Relaxed surfaces of ScZnAlO4 (R3m)

Miller indices refer to the conventional cell with roughly a = 3.2 Å, c = 25.0 Å. A slab's termination, or an adsorbate's site, needn't be the most stable one. Unless it was free, the lattice is the bulk crystal's, which may come from another functional.

A (10-11) slab (4 Al, 16 O, 4 Sc and 4 Zn atoms), relaxed in r2SCAN with the first 14 atoms held:
28
Lattice="3.2169 0 0 -1.6084 8.473 0 0 0 24.8286" pbc="T T F"
O 1.608 7.689 10.219
Zn 1.608 5.749 10.433
O 1.608 3.194 10.715
Sc 1.608 0.352 11.028
O 0 5.186 11.429
Al 0 3.315 11.636
O 0 1.457 11.84
O 0 7.994 12.988
Zn 0 6.054 13.202
O 0 3.499 13.484
Sc 0 0.657 13.797
O 1.608 5.491 14.198
Al 1.608 3.62 14.405
O 1.608 1.763 14.61
O 0 7.529 7.518
Zn 0 5.703 7.91
O 0 2.771 8.076
Sc 0 0.146 8.278
O 1.608 4.915 8.601
Al 1.608 2.966 8.807
O 1.608 1.112 9.167
O 1.608 8.407 15.97
Zn 1.608 6.411 16.129
O 1.608 3.674 16.19
Sc 1.608 1.24 16.586
Al 0 3.909 16.992
O 0 5.652 17.042
O 0 2.216 17.55

A (11-20) slab (7 Al, 28 O, 7 Sc and 7 Zn atoms), relaxed in r2SCAN:
49
Lattice="5.5718 0 0 1.8573 8.422 0 0 0 24.5506" pbc="T T F"
O 1.875 4.596 7.32
O 1.954 1.121 7.369
O 5.87 7.502 7.488
Sc 5.565 0.403 7.628
O 5.518 2.626 7.616
Zn 5.892 5.638 7.632
Al 1.7 2.862 7.661
O 4.669 4.842 8.941
Zn 2.789 5.446 8.913
O 2.775 7.457 8.941
Sc 4.652 8.415 8.937
O 2.768 2.93 9.149
Al 4.591 2.944 9.093
O 4.569 1.05 9.238
O 1.784 1.037 10.644
O 1.851 4.846 10.612
Al 1.808 2.914 10.69
O 5.535 2.99 10.688
Zn 5.531 5.451 10.675
O 5.517 7.394 10.671
Sc 7.405 8.355 10.693
Sc 2.753 0.079 12.275
O 4.644 1.04 12.275
O 2.74 2.893 12.275
Al 4.608 2.914 12.275
O 4.584 4.805 12.275
Zn 2.735 5.444 12.275
O 2.779 7.389 12.275
O 1.784 1.037 13.907
Al 1.808 2.914 13.861
O 5.535 2.99 13.863
O 1.851 4.846 13.938
Zn 5.531 5.451 13.875
O 5.517 7.394 13.879
Sc 7.405 8.355 13.858
O 4.569 1.05 15.313
O 2.768 2.93 15.402
Al 4.591 2.944 15.458
O 4.669 4.842 15.61
Zn 2.789 5.446 15.637
O 2.775 7.457 15.609
Sc 4.652 8.415 15.614
Sc 5.565 0.403 16.923
O 5.518 2.626 16.935
Al 1.7 2.862 16.89
Zn 5.892 5.638 16.919
O 5.87 7.502 17.062
O 1.954 1.121 17.182
O 1.875 4.596 17.231

A (10-14) slab (4 Al, 16 O, 4 Sc and 4 Zn atoms), relaxed in r2SCAN with the first 12 atoms held:
28
Lattice="3.2169 0 0 0 9.2048 0 0 0 25.0135" pbc="T T F"
O 1.608 5.672 10.641
Al 1.608 0.803 10.758
Sc 0 6.999 11.07
Zn 1.608 3.887 11.428
O 1.608 8.298 11.513
O 1.608 1.535 12.466
O 0 3.649 12.548
O 0 6.796 13.19
Al 0 1.927 13.307
Sc 1.608 8.123 13.619
Zn 0 5.011 13.977
O 0 0.217 14.062
O 1.609 9.166 7.723
O 0 4.552 8.137
Al 0 8.838 8.325
Sc 1.608 5.711 8.609
O 0 7.115 8.846
Zn 3.216 2.881 8.995
O 0 0.492 9.939
O 1.608 2.539 9.941
O 0.109 2.559 14.962
O 1.563 4.91 14.977
O 1.957 7.906 15.837
Sc 3.124 0.689 16.096
Al 1.303 3.469 16.203
Zn 2.413 6.12 16.357
O 1.536 1.649 16.818
O 2.945 4.304 16.942
